Relaxed crystal structures

Tl2Zr3Te6 (C2/m), relaxed in r2SCAN+rVV10:
{"group": "C2/m", "cell": {"a": 6.981, "b": 12.104, "c": 8.716, "beta": 105.66}, "sites": [["Tl", "4g", 0, 0.1652, 0], ["Zr", "2c", 0, 0, 0.5], ["Zr", "4h", 0, 0.3299, 0.5], ["Te", "4i", 0.2668, 0, 0.2904], ["Te", "8j", 0.2403, 0.1646, 0.7125]]}

Tl2Zr3Te6 (C2/m), relaxed in r2SCAN:
{"group": "C2/m", "cell": {"a": 7.021, "b": 12.17, "c": 8.823, "beta": 105.54}, "sites": [["Tl", "4g", 0, 0.1655, 0], ["Zr", "2c", 0, 0, 0.5], ["Zr", "4h", 0, 0.3304, 0.5], ["Te", "4i", 0.2666, 0, 0.2935], ["Te", "8j", 0.2384, 0.1653, 0.709]]}

Ga2ZrCl6 (P21/c), relaxed in r2SCAN+rVV10:
{"group": "P2_1/c", "cell": {"a": 6.776, "b": 7.342, "c": 11.565, "beta": 123.96}, "sites": [["Ga", "4e", 0.2911, 0.0993, 0.7727], ["Zr", "2a", 0, 0, 0], ["Cl", "4e", 0.1495, 0.0223, 0.2497], ["Cl", "4e", 0.2297, 0.7171, 0.0493], ["Cl", "4e", 0.3445, 0.1807, 0.0423]]}

ZrBr2Cl2 (P2/c), relaxed in r2SCAN+rVV10:
{"group": "P2/c", "cell": {"a": 6.324, "b": 7.926, "c": 6.215, "beta": 104.35}, "sites": [["Zr", "2e", 0, 0.1556, 0.25], ["Br", "4g", 0.2634, 0.357, 0.4757], ["Cl", "4g", 0.2253, 0.0997, 0.9792]]}

TlCl3 (C2/m), no spin, relaxed in r2SCAN+rVV10:
{"group": "C2/m", "cell": {"a": 6.577, "b": 11.375, "c": 6.294, "beta": 109.96}, "sites": [["Tl", "4g", 0, 0.1664, 0], ["Cl", "4i", 0.2328, 0, 0.2538], ["Cl", "8j", 0.2457, 0.173, 0.751]]}
